Relaxed point defects in Ba2WMgO6 (Fm-3m)

Each is one defect in a periodic cell, named by the atoms that it adds and removes. Nearby atoms may have rearranged, and its site needn't be the most stable one. Unless it was free, the lattice is the bulk crystal's, which may come from another functional.

Ba in place of one O atom (Ba13Mg6O35W6, charge +2), loosely relaxed in r2SCAN:
60
Lattice="8.1128 4.0564 -4.0564 4.0564 -8.1128 -4.0564 -4.0564 -4.0564 -8.1128" pbc="T T T"
Ba 5.988 -6.017 -14.127
O 6.003 -8.158 -12.179
W 4.066 -8.105 -12.164
O 4.078 -6.188 -12.16
O 8.102 -5.992 -12.17
O 6.163 -4.053 -12.182
W 8.08 -4.057 -12.152
O 4.133 -1.911 -12.181
O 2.15 -8.1 -12.145
Mg 4.06 -3.975 -12.142
O 4.039 0.143 -10.348
O 4.086 -8.12 -10.223
Ba 6.094 -6.151 -10.156
O 8.073 -4.08 -10.237
Ba 2.14 -2.032 -10.173
Ba 2.05 -6.109 -10.15
O -0.055 -4.069 -10.139
Ba 2.007 -9.941 -9.999
O -0.018 -8.113 -10.045
O 4.124 -4.109 -10.012
Ba 6.081 -2.308 -9.904
Mg 0.511 -3.875 -8.182
W 11.682 -3.753 -8.152
O 8.118 -1.966 -8.154
O 6.142 -0.043 -8.196
W 8.046 -0.044 -8.19
O 1.927 -8.095 -8.082
Mg 4.08 -8.105 -8.082
O -0.012 -6.166 -8.11
O 8.004 -6.242 -8.089
O 4.125 -6.014 -8.075
O 9.956 -4.494 -8.103
Ba -1.916 -4.337 -8.089
O 2.275 -4.103 -8.076
W 4.143 -4.097 -8.074
O 6.07 -4.093 -8.063
Mg 8.075 -4.111 -8.085
O 4.11 -2.141 -8.12
O -0.052 -1.982 -8.104
Mg 4.057 0 -8.144
O 8.066 -0.04 -6.253
Ba 1.944 -6.028 -6.163
Ba 6.12 -5.944 -6.181
O 4.123 -4.036 -6.166
O -0.091 -4.066 -6.103
Ba 2.073 -1.982 -6.069
Ba 6.092 1.97 -6.081
O 8.113 -4.057 -5.967
Ba 6.082 -1.997 -6.027
O 4.063 -0.023 -5.952
O 4.07 -8.008 -5.919
O 1.888 -4.092 -4.17
O 4.17 -6.032 -4.09
Mg 4.097 -4.026 -4.083
O -0.034 -2.155 -4.091
O 4.073 -1.964 -4.031
O 2.108 -0.094 -4.005
W 4.045 -0.007 -4.025
O 5.973 -0.009 -3.98
Ba 1.986 -2.299 -2.306

Ba in place of one O atom (Ba13Mg6O35W6, charge +4), loosely relaxed in r2SCAN:
60
Lattice="8.1128 4.0564 -4.0564 4.0564 -8.1128 -4.0564 -4.0564 -4.0564 -8.1128" pbc="T T T"
Ba 5.985 -6.015 -14.123
O 6.004 -8.17 -12.184
O 2.148 -8.107 -12.15
W 4.063 -8.083 -12.155
O 4.097 -6.167 -12.16
O 8.029 -5.968 -12.186
W 8.075 -4.057 -12.171
O 6.151 -3.879 -12.213
O 4.014 -1.812 -12.169
Mg 4.05 -4.023 -12.129
O 4.093 0.007 -10.362
O 8.064 -4.07 -10.254
O 4.096 -8.109 -10.227
Ba 2.014 -9.983 -10.052
O -0.022 -8.128 -10.067
Ba 2.049 -6.099 -10.136
Ba 6.086 -6.139 -10.134
O -0.028 -4.051 -10.108
Ba 2.051 -2.051 -10.104
O 4.123 -4.085 -9.998
Ba 6.053 -2.289 -9.841
Ba -1.768 -4.561 -8.197
O 6.114 0.007 -8.186
W 8.012 -0.049 -8.2
O 1.907 -8.119 -8.094
Mg 4.081 -8.113 -8.111
O 8.136 -6.189 -8.064
O 0.067 -6.127 -8.128
O 4.111 -6.028 -8.062
O 2.286 -4.084 -8.071
Mg 8.009 -4.098 -8.068
O 9.944 -3.963 -8.128
W 11.693 -3.985 -8.126
Mg 0.55 -3.766 -8.078
O 4.117 -2.156 -8.07
O -0.073 -1.957 -8.092
O 8.041 -1.949 -8.145
Mg 4.034 -0.026 -8.119
W 4.139 -4.119 -8.05
O 6.057 -4.118 -8.047
O 8.062 -0.002 -6.267
Ba 1.96 -6.047 -6.176
Ba 6.024 1.958 -6.156
Ba 6.136 -5.984 -6.148
O -0.138 -4.083 -6.135
O 4.126 -4.091 -6.141
Ba 2.107 -1.954 -6.063
O 8.13 -4.052 -5.967
Ba 6.081 -2.006 -6.01
O 4.107 -8.131 -5.885
O 4.073 0.011 -5.936
O 1.872 -4.149 -4.209
O 4.124 -6.254 -4.073
Mg 4.127 -4.092 -4.092
O -0.019 -2.158 -4.137
O 4.095 -1.937 -4.037
O 2.148 -0.03 -3.987
W 4.072 0.011 -4.017
O 6.001 0.018 -3.972
Ba 2.011 -2.341 -2.451

Ba in place of one O atom (Ba13Mg6O35W6, charge +3, atomic moments summing to 0.9 μB), loosely relaxed in r2SCAN:
60
Lattice="8.1128 4.0564 -4.0564 4.0564 -8.1128 -4.0564 -4.0564 -4.0564 -8.1128" pbc="T T T"
Ba 5.996 -6.025 -14.134
O 6.002 -8.165 -12.187
W 4.062 -8.095 -12.163
O 4.076 -6.184 -12.161
O 8.076 -5.985 -12.177
W 8.069 -4.06 -12.157
O 6.151 -4.013 -12.19
O 4.063 -1.872 -12.188
O 2.142 -8.121 -12.147
Mg 4.05 -3.99 -12.138
O 4.097 0.086 -10.359
O 4.089 -8.118 -10.227
O 8.071 -4.077 -10.24
Ba 2.102 -2.033 -10.158
Ba 2.046 -6.105 -10.148
Ba 6.089 -6.148 -10.15
O -0.039 -4.056 -10.124
Ba 2.009 -9.949 -10.012
O -0.019 -8.118 -10.049
O 4.122 -4.094 -10.007
Ba 6.07 -2.297 -9.888
W 11.732 -3.891 -8.155
Mg 0.554 -3.814 -8.166
O 8.095 -1.956 -8.155
O 6.135 -0.025 -8.193
W 8.037 -0.039 -8.188
O 1.913 -8.092 -8.082
Mg 4.086 -8.107 -8.099
O -0.02 -6.151 -8.114
O 8.054 -6.222 -8.078
O 4.132 -6.02 -8.073
Ba -1.826 -4.386 -8.098
O 9.956 -4.287 -8.101
O 2.287 -4.123 -8.067
W 4.146 -4.108 -8.064
O 6.069 -4.097 -8.06
Mg 8.043 -4.099 -8.08
O 4.106 -2.152 -8.104
O -0.062 -1.976 -8.102
Mg 4.05 -0.014 -8.133
O 8.065 -0.024 -6.256
Ba 1.949 -6.041 -6.161
Ba 6.125 -5.951 -6.175
O 4.128 -4.058 -6.157
O -0.087 -4.065 -6.115
Ba 2.084 -1.975 -6.062
Ba 6.053 1.963 -6.11
O 8.117 -4.054 -5.97
Ba 6.081 -2.001 -6.018
O 4.127 -8.057 -5.916
O 4.072 -0.011 -5.946
O 1.881 -4.099 -4.176
O 4.055 -6.118 -4.089
Mg 4.096 -4.055 -4.086
O -0.037 -2.149 -4.102
O 4.077 -1.955 -4.028
O 2.126 -0.07 -4
W 4.053 -0.003 -4.024
O 5.981 0.002 -3.978
Ba 1.99 -2.302 -2.338

Ba in place of one O atom (Ba13Mg6O35W6, charge +1, atomic moments summing to 0.9 μB), loosely relaxed in r2SCAN:
60
Lattice="8.1128 4.0564 -4.0564 4.0564 -8.1128 -4.0564 -4.0564 -4.0564 -8.1128" pbc="T T T"
Ba 5.968 -5.99 -14.13
O 6.004 -8.157 -12.173
W 4.064 -8.103 -12.162
O 8.094 -5.993 -12.161
O 6.173 -4.054 -12.172
Mg 4.063 -3.967 -12.158
O 4.147 -1.92 -12.161
O 2.15 -8.089 -12.146
O 4.082 -6.188 -12.142
W 8.087 -4.058 -12.149
O 4.006 0.145 -10.357
O 4.087 -8.125 -10.221
Ba 2.045 -6.113 -10.15
Ba 6.099 -6.146 -10.154
O 8.077 -4.072 -10.231
Ba 2.134 -2.031 -10.181
O -0.059 -4.068 -10.124
Ba 2.01 -9.988 -9.996
O 0.002 -8.118 -10.038
O 4.14 -4.105 -10.023
Ba 6.098 -2.259 -9.891
O 6.085 -0.033 -8.186
W 8.046 -0.048 -8.191
O 1.937 -8.106 -8.084
Mg 4.074 -8.115 -8.075
O 0.004 -6.171 -8.115
O 8.002 -6.239 -8.082
O 4.127 -6.015 -8.085
O 9.963 -4.502 -8.122
Ba -1.941 -4.385 -8.148
O 2.274 -4.096 -8.103
W 4.144 -4.094 -8.084
O 6.077 -4.086 -8.077
Mg 8.087 -4.098 -8.092
Mg 0.498 -3.873 -8.15
W 11.673 -3.721 -8.146
O 4.102 -2.143 -8.125
O -0.057 -1.97 -8.116
O 8.139 -1.969 -8.142
Mg 4.059 0.003 -8.134
Ba 1.933 -5.998 -6.152
Ba 6.121 -5.941 -6.184
O -0.113 -4.065 -6.173
O 4.14 -4.035 -6.18
O 8.053 -0.052 -6.178
Ba 6.115 1.947 -6.094
O 8.115 -4.045 -5.97
Ba 2.06 -2.003 -6.049
Ba 6.094 -1.962 -6.038
O 4.038 -7.999 -5.915
O 4.036 -0.026 -5.939
O 1.971 -4.103 -4.18
O 4.231 -6.034 -4.09
Mg 4.088 -4.03 -4.088
O -0.038 -2.152 -4.107
O 4.079 -1.96 -4.025
O 2.099 -0.101 -3.978
W 4.036 -0.012 -4.015
O 5.963 -0.008 -3.962
Ba 1.962 -2.354 -2.327

Mg in place of one O atom (Ba12Mg7O35W6, charge +2), relaxed in r2SCAN:
60
Lattice="8.1128 4.0564 -4.0564 4.0564 -8.1128 -4.0564 -4.0564 -4.0564 -8.1128" pbc="T T T"
Ba 6.045 -6.048 -14.174
O 2.139 -8.089 -12.173
W 4.064 -8.104 -12.171
O 6.004 -8.108 -12.172
O 4.084 -6.16 -12.178
O 8.031 -5.911 -12.173
Mg 4.035 -4.04 -12.155
O 6.125 -3.847 -12.175
O 4.033 -1.982 -12.143
O -0.013 -4.046 -10.27
O 4.055 -8.093 -10.241
Ba 2.021 -6.061 -10.171
O 8.082 -4.003 -10.246
O 4.125 0.059 -10.249
Ba 2.057 -10.1 -10.109
Ba 6.06 -6.06 -10.141
Ba 2.075 -2.024 -10.132
O -0.026 -8.064 -10.049
O 4.072 -4.06 -9.99
Ba 6.071 -2.096 -9.633
W -0.01 -8.086 -8.114
Mg 4.064 -8.065 -8.147
O 1.888 -8.02 -8.111
O 8.131 -6.151 -8.132
O -0.148 -6.069 -8.123
O 4.033 -6.012 -8.092
Mg -2.147 -5.898 -8.117
O 10.205 -4.16 -8.105
O 2.118 -4.077 -8.085
W 4.032 -4.111 -8.057
Mg 8.128 -4.092 -8.066
Mg 0.116 -4.01 -8.13
O -0.018 -1.945 -8.102
O 8.124 -1.936 -8.067
Mg 4.035 0.039 -8.09
O 6.17 0.033 -8.08
O 5.991 -4.102 -8.038
O 4.045 -2.136 -8.043
O 8.145 0.041 -6.208
Ba 1.976 -6.066 -6.082
Ba 6.135 -6.082 -6.115
O 4.046 -4.104 -6.149
Ba 2.045 -1.994 -6.147
Ba 6.136 2.054 -6.078
O 4.115 -8.067 -5.957
O -0.06 -4.077 -5.993
O 8.135 -4.056 -5.981
Ba 6.09 -2.027 -6.022
O 4.092 0.069 -6.018
O 1.939 -4.087 -4.123
Mg 4.121 -4.055 -4.091
W -0.01 -4.046 -4.066
O -0.006 -2.099 -4.102
O 4.088 -1.915 -4.136
O 2.138 0.036 -4.126
O 6.009 0.011 -4.066
W 4.101 0.067 -4.107
W 3.992 -8.013 -4.047
O 4.235 -6.172 -4.046
Ba 2.093 -2.037 -2.548

Mg in place of one O atom (Ba12Mg7O35W6, charge +4), loosely relaxed in r2SCAN:
60
Lattice="8.1128 4.0564 -4.0564 4.0564 -8.1128 -4.0564 -4.0564 -4.0564 -8.1128" pbc="T T T"
Ba 6.004 -6.005 -14.134
O 2.117 -8.131 -12.178
W 4.044 -8.121 -12.186
O 5.995 -8.108 -12.205
O 4.01 -6.195 -12.178
O 8.156 -5.962 -12.171
W 8.163 -4.116 -12.153
Mg 5.935 -2.355 -12.209
Mg 3.963 -4.186 -12.122
O 6.126 -4.181 -12.143
O 4.163 -1.842 -12.121
O 4.058 -8.109 -10.258
O -0.049 -4.023 -10.25
O 8.105 -3.989 -10.254
O 4.271 0.029 -10.336
Ba 2.015 -6.072 -10.175
Ba 2.084 -10.071 -10.122
Ba 6.053 -6.077 -10.145
Ba 2.019 -2.059 -10.082
O -0.008 -8.054 -10.008
O 4.073 -4.033 -10.023
Ba 6.114 -1.993 -9.656
Mg 4.093 -8.043 -8.189
O 1.917 -7.99 -8.083
O -0.325 -6.06 -8.113
O 8.158 -6.114 -8.134
O 4.053 -5.995 -8.098
O 2.123 -4.082 -8.116
W 4.047 -4.086 -8.091
O 5.991 -4.06 -8.068
Mg 8.054 -4.051 -8.076
Mg 0.169 -4.025 -8.138
O 10.149 -4.01 -8.119
W 11.926 -3.953 -8.096
O 4.035 -2.115 -8.081
O -0.051 -1.975 -8.114
O 8.136 -1.892 -8.05
Mg 4.043 0.017 -8.061
O 6.183 0.05 -8.051
O 4.041 -4.074 -6.176
Ba 2.054 -1.982 -6.159
O 8.168 0.095 -6.169
Ba 1.954 -5.976 -6.12
Ba 6.122 -6.021 -6.134
Ba 6.126 2.002 -6.097
O 8.128 -4.057 -5.994
O -0.076 -4.042 -5.991
Ba 6.068 -2.029 -6.024
O 4.098 0.084 -6.006
O 4.305 -8.121 -5.841
O 1.942 -4.038 -4.112
Mg 4.105 -4.039 -4.1
O -0.011 -2.061 -4.079
O 4.11 -1.877 -4.125
O 2.15 0.06 -4.127
W 4.103 0.103 -4.104
O 4.128 -6.189 -4.049
W 0.008 -4.004 -4.038
O 6.017 0.068 -4.044
Ba 2.138 -1.949 -2.541

Mg in place of one O atom (Ba12Mg7O35W6, charge +3, atomic moments summing to 0.5 μB), loosely relaxed in r2SCAN:
60
Lattice="8.1128 4.0564 -4.0564 4.0564 -8.1128 -4.0564 -4.0564 -4.0564 -8.1128" pbc="T T T"
Ba 6.026 -6.014 -14.148
O 2.131 -8.102 -12.177
W 4.056 -8.106 -12.175
O 5.999 -8.108 -12.184
O 4.061 -6.165 -12.176
O 8.065 -5.932 -12.177
O 6.125 -3.938 -12.171
Mg 6.002 -2.006 -12.183
Mg 4.022 -4.073 -12.14
O 4.096 -1.933 -12.135
O -0.031 -4.037 -10.26
O 8.096 -4.003 -10.252
O 4.163 0.011 -10.273
O 4.056 -8.096 -10.248
Ba 2.022 -6.065 -10.171
Ba 2.059 -10.093 -10.128
Ba 6.058 -6.056 -10.144
Ba 2.044 -2.041 -10.097
O -0.015 -8.07 -10.043
O 4.071 -4.048 -9.993
Ba 6.071 -2.067 -9.64
Mg 4.076 -8.059 -8.165
W 0.016 -8.118 -8.113
O 1.901 -8.022 -8.105
O -0.172 -6.073 -8.129
O 8.155 -6.129 -8.126
O 4.039 -6.009 -8.088
O 2.12 -4.072 -8.091
W 4.037 -4.108 -8.061
Mg 8.094 -4.071 -8.066
O 10.199 -4.064 -8.108
Mg 0.14 -4.015 -8.129
W 12.03 -3.985 -8.101
O -0.03 -1.954 -8.106
O 8.123 -1.92 -8.063
Mg 4.031 0.03 -8.082
O 6.17 0.041 -8.074
O 5.994 -4.088 -8.042
O 4.043 -2.132 -8.044
O 4.043 -4.098 -6.152
Ba 2.049 -1.981 -6.154
O 8.143 0.063 -6.201
Ba 6.124 -6.064 -6.113
Ba 1.964 -6.033 -6.107
Ba 6.12 2.028 -6.103
O -0.078 -4.073 -5.999
O 8.134 -4.052 -5.986
Ba 6.081 -2.025 -6.012
O 4.095 0.079 -6.011
O 4.168 -8.123 -5.924
O 4.188 -6.208 -4.05
O 1.937 -4.068 -4.125
Mg 4.115 -4.051 -4.093
W -0.008 -4.03 -4.06
O -0.006 -2.088 -4.108
O 4.097 -1.894 -4.13
O 6.016 0.043 -4.052
O 2.146 0.053 -4.125
W 4.102 0.087 -4.105
Ba 2.102 -2.009 -2.541

Mg in place of one O atom (Ba12Mg7O35W6, charge +1, atomic moments summing to 0.9 μB), loosely relaxed in r2SCAN:
60
Lattice="8.1128 4.0564 -4.0564 4.0564 -8.1128 -4.0564 -4.0564 -4.0564 -8.1128" pbc="T T T"
Ba 6.031 -6.037 -14.199
O 2.138 -8.088 -12.172
W 4.063 -8.104 -12.171
O 6.002 -8.107 -12.174
O 4.079 -6.161 -12.181
O 8.027 -5.912 -12.176
Mg 4.033 -4.045 -12.168
O 6.119 -3.868 -12.181
O 4.034 -1.994 -12.151
O -0.019 -4.042 -10.259
O 8.083 -4.007 -10.252
O 4.114 0.061 -10.251
O 4.054 -8.078 -10.244
Ba 2.013 -6.055 -10.173
Ba 2.078 -10.115 -10.086
Ba 6.058 -6.056 -10.141
Ba 2.079 -2.027 -10.137
O -0.007 -8.062 -10.04
O 4.072 -4.06 -10.003
Ba 6.12 -2.029 -9.59
W -0.012 -8.089 -8.112
Mg 4.049 -8.068 -8.144
O 1.887 -8.008 -8.108
O -0.181 -6.063 -8.116
O 8.13 -6.148 -8.128
O 4.032 -6.011 -8.102
Mg -2.158 -5.94 -8.117
O 10.212 -4.184 -8.11
O 2.113 -4.085 -8.094
W 4.036 -4.103 -8.071
O 5.989 -4.106 -8.054
Mg 8.136 -4.083 -8.07
Mg 0.113 -4.017 -8.117
O 4.035 -2.139 -8.051
O -0.021 -1.947 -8.101
Mg 4.04 0.055 -8.087
O 6.107 0.06 -8.055
O 8.156 -2.001 -8.047
O 4.069 -4.098 -6.162
O 8.124 0.018 -6.196
Ba 6.137 -6.081 -6.122
Ba 1.979 -6.047 -6.06
Ba 2.035 -2.007 -6.14
Ba 6.142 2.032 -6.09
O 4.122 -8.06 -5.953
O 8.132 -4.071 -5.98
O -0.027 -4.048 -6.001
Ba 6.097 -2.009 -6.03
O 4.068 0.067 -6.008
O 2.017 -4.11 -4.134
Mg 4.115 -4.055 -4.095
W -0.005 -4.042 -4.061
O -0.029 -2.028 -4.113
O 4.091 -1.908 -4.13
O 2.135 0.047 -4.117
O 6.005 0.012 -4.057
W 4.092 0.065 -4.1
W 4 -8.016 -4.048
O 4.261 -6.179 -4.041
Ba 2.052 -2.065 -2.581

Mg in place of one O atom (Ba12Mg7O35W6, charge -1, atomic moments summing to 0.9 μB), loosely relaxed in r2SCAN:
60
Lattice="8.1128 4.0564 -4.0564 4.0564 -8.1128 -4.0564 -4.0564 -4.0564 -8.1128" pbc="T T T"
Ba 6.089 -6.083 -14.193
O 2.117 -8.084 -12.158
W 4.046 -8.105 -12.155
O 4.07 -6.157 -12.174
O 8.032 -5.967 -12.154
Mg 4.044 -4.031 -12.177
O 6.08 -3.836 -12.183
O 4.092 -1.958 -12.16
O 5.978 -8.124 -12.128
O -0.007 -4.031 -10.274
O 8.062 -3.991 -10.252
O 4.039 -8.077 -10.233
Ba 6.078 -6.029 -10.172
Ba 2.094 -1.97 -10.151
O 4.032 0.03 -10.151
O -0.036 -8.069 -10.059
Ba 1.993 -6.072 -10.138
Ba 2.031 -10.141 -10.046
O 4.061 -4.035 -10.006
Ba 6.076 -2.005 -9.592
W -0.019 -8.075 -8.12
O 1.934 -8.063 -8.145
Mg 4.03 -8.075 -8.135
O 8.13 -6.137 -8.133
O -0.105 -6.033 -8.133
O 4.035 -6.011 -8.132
Mg -2.065 -5.907 -8.116
O 2.105 -4.054 -8.098
W 4.031 -4.106 -8.07
O 5.996 -4.103 -8.056
Mg 8.145 -4.073 -8.075
O 10.188 -4.129 -8.11
Mg 0.104 -4.003 -8.114
O -0.034 -1.946 -8.095
Mg 4.032 0.059 -8.092
O 4.041 -2.124 -8.017
O 8.139 -2.009 -8.035
O 6.123 0.046 -8.027
O 4.07 -4.115 -6.158
O 8.127 0.022 -6.191
O 4.054 -8.071 -6.062
Ba 1.995 -6.128 -6.074
Ba 6.112 -6.115 -6.122
Ba 2.028 -2.017 -6.143
Ba 6.138 2.097 -6.116
O -0.014 -4.057 -5.997
O 8.113 -4.071 -5.964
Ba 6.107 -2.007 -6.023
O 4.076 0.053 -6.008
W 4.075 -8.042 -4.053
W 0.009 -4.063 -4.061
O 2.029 -4.135 -4.136
Mg 4.104 -4.064 -4.081
O -0.002 -2.05 -4.147
O 4.092 -1.913 -4.127
O 6.024 0.03 -4.062
O 2.138 0.054 -4.136
W 4.099 0.07 -4.106
O 4.277 -6.194 -4.042
Ba 2.016 -2.055 -2.578

Mg in place of one W atom (Ba12Mg7O36W5, charge -4), loosely relaxed in r2SCAN:
60
Lattice="8.1128 4.0564 -4.0564 4.0564 -8.1128 -4.0564 -4.0564 -4.0564 -8.1128" pbc="T T T"
Ba 6.206 -6.186 -14.311
W 4.057 -8.111 -12.165
O 4.07 -6.162 -12.151
Mg 4.078 -4.064 -12.19
O 6.187 -4.086 -12.175
O 4.054 -2.096 -12.171
Mg 4.057 -0.006 -12.169
O 2.127 -8.053 -12.139
O 5.986 -8.083 -12.111
O 8.127 -5.981 -12.126
O 0.042 -4.074 -10.259
Ba 2.148 -1.904 -10.264
Ba 5.984 -1.908 -10.258
Ba 1.909 -10.255 -10.242
O 4.044 -8.094 -10.216
O 8.07 -4.048 -10.236
Ba 2.02 -6.087 -10.125
Ba 6.095 -6.069 -10.144
O 4.054 0.001 -10.072
O -0.013 -8.069 -10.036
O 4.062 -4.084 -10.042
W 0.001 -8.11 -8.109
O 1.928 -8.12 -8.143
Mg 4.036 -8.135 -8.118
O 0.045 -6.182 -8.101
O 8.073 -6.204 -8.129
O 4.053 -5.987 -8.139
O -1.952 -4.054 -8.116
Mg 0.02 -4.063 -8.106
W 4.056 -4.057 -8.112
O 5.987 -4.064 -8.104
Mg 8.093 -4.051 -8.118
O 10.065 -4.061 -8.107
O 2.125 -4.048 -8.119
O 4.062 -2.127 -8.083
O 0.04 -1.909 -8.095
O 8.07 -1.932 -8.121
Mg 4.078 0.02 -8.105
O 6.186 0.007 -8.08
O 4.059 -8.116 -6.151
O 4.053 -4.026 -6.182
O 8.128 -0.042 -6.188
Ba 2.016 -2.043 -6.081
Ba 6.097 -2.023 -6.099
Ba 2.132 -6.203 -5.963
Ba 5.966 -6.212 -5.958
O 0.043 -4.066 -5.987
O 8.073 -4.039 -5.964
O 4.069 -0.019 -6.007
Ba 6.203 2.141 -5.984
O 4.061 -6.015 -4.054
W 0 -4.06 -4.059
O -0.013 -2.132 -4.097
O 4.045 -1.953 -4.075
O 5.986 -0.058 -4.086
O 2.127 -0.03 -4.114
W 4.056 -0.003 -4.057
O 1.927 -4.024 -4.048
Mg 4.035 -4.049 -4.034
Ba 1.913 -1.926 -1.916

W in place of one O atom (Ba12Mg6O35W7, charge +2), loosely relaxed in r2SCAN:
60
Lattice="8.1128 4.0564 -4.0564 4.0564 -8.1128 -4.0564 -4.0564 -4.0564 -8.1128" pbc="T T T"
Ba 6.092 -6.097 -14.25
O 2.173 -8.1 -12.187
W 4.113 -8.086 -12.206
O 6.062 -8.079 -12.226
O 4.089 -6.166 -12.203
O 8.155 -5.94 -12.222
W 8.011 -4.077 -12.204
O 6.134 -4.165 -12.111
Mg 4.107 -4.052 -12.127
O 4.366 -1.909 -12.147
O 4.109 -8.093 -10.262
O 0.081 -4.033 -10.271
O 4.369 -0.04 -10.279
Ba 2.02 -9.947 -10.167
Ba 2.044 -6.065 -10.206
O 8.172 -4.099 -10.249
Ba 2.204 -2.008 -10.173
O -0.119 -8.034 -10.07
Ba 6.088 -6.163 -10.135
O 4.054 -4.123 -9.967
Ba 6.227 -2.597 -9.574
Mg 0.184 -3.916 -8.263
Mg 4.046 -8.081 -8.181
O 1.797 -7.882 -8.196
O 8.159 -6.18 -8.135
O 4.002 -6.058 -8.092
O -0.547 -5.995 -8.085
O 4.054 -2.215 -8.057
O 0.081 -1.911 -8.149
O 8.175 -1.934 -8.081
Mg 4.107 -0.05 -8.126
W 8.013 0.022 -8.104
W 3.989 -4.181 -8.002
Mg 8.28 -4.172 -8.009
O 10.266 -4.157 -8.026
O 2.081 -4.147 -8.035
O 6.135 -0.074 -8.021
O 5.952 -4.272 -7.912
W -2.215 -4.846 -7.343
O 4.024 -8.069 -6.152
O -0.548 -4.1 -6.196
O 8.154 0.042 -6.244
Ba 1.919 -6.091 -6.092
Ba 6.207 -6.085 -6.096
O 4.003 -4.092 -6.125
Ba 2.046 -1.975 -6.117
Ba 6.09 2.069 -6.086
O 8.158 -4.046 -6.002
Ba 6.088 -2.046 -6.017
O 4.09 0.022 -6.016
W 4.092 -7.901 -4.284
O 1.797 -3.987 -4.303
O -0.119 -2.115 -4.152
O 4.025 -6.032 -4.115
Mg 4.052 -4.003 -4.101
O 4.109 -1.92 -4.09
O 2.173 0.005 -4.082
W 4.113 0.024 -4.095
O 6.062 0.043 -4.103
Ba 2.021 -2.015 -2.238

W in place of one O atom (Ba12Mg6O35W7, charge +4, atomic moments summing to 1.8 μB), loosely relaxed in r2SCAN:
60
Lattice="8.1128 4.0564 -4.0564 4.0564 -8.1128 -4.0564 -4.0564 -4.0564 -8.1128" pbc="T T T"
Ba 6.046 -6.082 -14.192
O 2.17 -8.119 -12.183
W 4.113 -8.087 -12.204
O 6.066 -8.083 -12.24
O 4.085 -6.167 -12.198
O 8.154 -5.973 -12.214
W 8.01 -4.136 -12.193
O 4.485 -1.824 -12.183
O 6.138 -4.157 -12.103
Mg 4.101 -4.07 -12.1
O 4.49 -0.006 -10.39
O 4.117 -8.096 -10.263
O 0.073 -4.025 -10.27
Ba 2.05 -6.075 -10.207
O 8.162 -4.075 -10.249
Ba 2.044 -9.909 -10.125
O -0.117 -8.051 -10.051
Ba 6.075 -6.166 -10.118
Ba 2.18 -2.044 -10.136
O 4.05 -4.123 -9.959
Ba 6.158 -2.574 -9.586
Mg 0.251 -3.861 -8.314
Mg 4.065 -8.083 -8.195
O 1.793 -7.895 -8.174
O 0.079 -1.906 -8.161
O 8.156 -6.178 -8.14
O 4.014 -6.063 -8.064
O -0.57 -5.953 -8.108
O 4.048 -2.217 -8.052
O 8.167 -1.929 -8.1
Mg 4.098 -0.071 -8.1
O 2.1 -4.15 -8.031
W 3.997 -4.191 -7.99
Mg 8.208 -4.174 -8.01
O 10.267 -4.218 -7.971
O 6.143 -0.083 -8.043
W 8.015 0.009 -8.03
O 5.977 -4.253 -7.926
W -2.062 -4.805 -7.41
O -0.583 -4.083 -6.282
Ba 1.832 -6.029 -6.151
O 8.151 0.037 -6.203
O 4.024 -8.072 -6.111
Ba 6.215 -6.07 -6.112
O 4.016 -4.113 -6.117
Ba 2.05 -1.975 -6.108
Ba 6.037 2.02 -6.102
O 8.157 -4.036 -6.004
Ba 6.073 -2.064 -6.002
O 4.089 0.018 -6.012
W 3.926 -7.872 -4.311
O 1.791 -4.005 -4.287
O 4.02 -6.072 -4.12
Mg 4.069 -3.99 -4.097
O -0.116 -2.136 -4.137
O 4.117 -1.919 -4.086
O 2.171 0.001 -4.066
W 4.115 0.024 -4.091
O 6.064 0.06 -4.094
Ba 2.052 -2.054 -2.284

W in place of one O atom (Ba12Mg6O35W7, charge +6), loosely relaxed in r2SCAN:
60
Lattice="8.1128 4.0564 -4.0564 4.0564 -8.1128 -4.0564 -4.0564 -4.0564 -8.1128" pbc="T T T"
Ba 6.05 -6.055 -14.215
O 6.099 -8.019 -12.257
O 8.195 -6.028 -12.25
O 2.196 -8.108 -12.194
W 4.146 -8.032 -12.213
O 4.066 -6.133 -12.197
O 6.15 -4.289 -12.155
W 8.019 -4.166 -12.202
O 4.693 -1.985 -12.158
Mg 4.125 -4.097 -12.081
O 4.618 -0.02 -10.564
O 4.15 -8.062 -10.26
Ba 2.084 -6.125 -10.174
O 8.14 -4.158 -10.236
Ba 2.07 -9.886 -10.125
O -0.065 -8.096 -10.078
Ba 6.048 -6.105 -10.145
Ba 2.212 -1.987 -10.136
O 4.064 -4.108 -9.973
Ba 6.143 -2.508 -9.641
O -1.24 -4.031 -9.086
Mg 4.068 -8.067 -8.186
O 0.178 -1.836 -8.154
Mg 4.114 -0.015 -8.192
O 1.835 -7.961 -8.148
O -0.52 -6.21 -8.081
O 2.109 -4.157 -8.12
O 4.039 -2.172 -8.087
O 8.157 -1.932 -8.134
O 6.141 -0.081 -8.104
O 8.181 -6.248 -7.965
O 4.053 -6.027 -8.037
O 10.275 -4.259 -8.029
O 6.003 -4.174 -7.991
Mg 8.193 -4.166 -8.042
W 4.02 -4.146 -8.028
Mg 0.337 -3.694 -8.043
W 8.006 -0.017 -8.031
W -1.985 -4.877 -7.651
O -0.659 -4.154 -6.392
Ba 1.832 -6.056 -6.192
O 8.11 0.028 -6.214
Ba 6.087 2.094 -6.189
O 4.069 -8.135 -6.088
Ba 6.153 -5.925 -6.143
O 4.017 -4.03 -6.145
Ba 2.064 -1.949 -6.116
O 4.136 0.048 -6.094
O 8.188 -4.002 -6.016
Ba 6.128 -2.1 -6.044
W 3.907 -7.82 -4.312
O 1.773 -4.031 -4.343
W 4.129 0.037 -4.312
O 4.041 -6.044 -4.164
O -0.087 -2.161 -4.183
Mg 4.128 -3.981 -4.106
O 4.161 -1.844 -3.994
O 2.263 -0.004 -4.013
O 6.005 0.061 -3.955
Ba 2.053 -2.189 -2.386
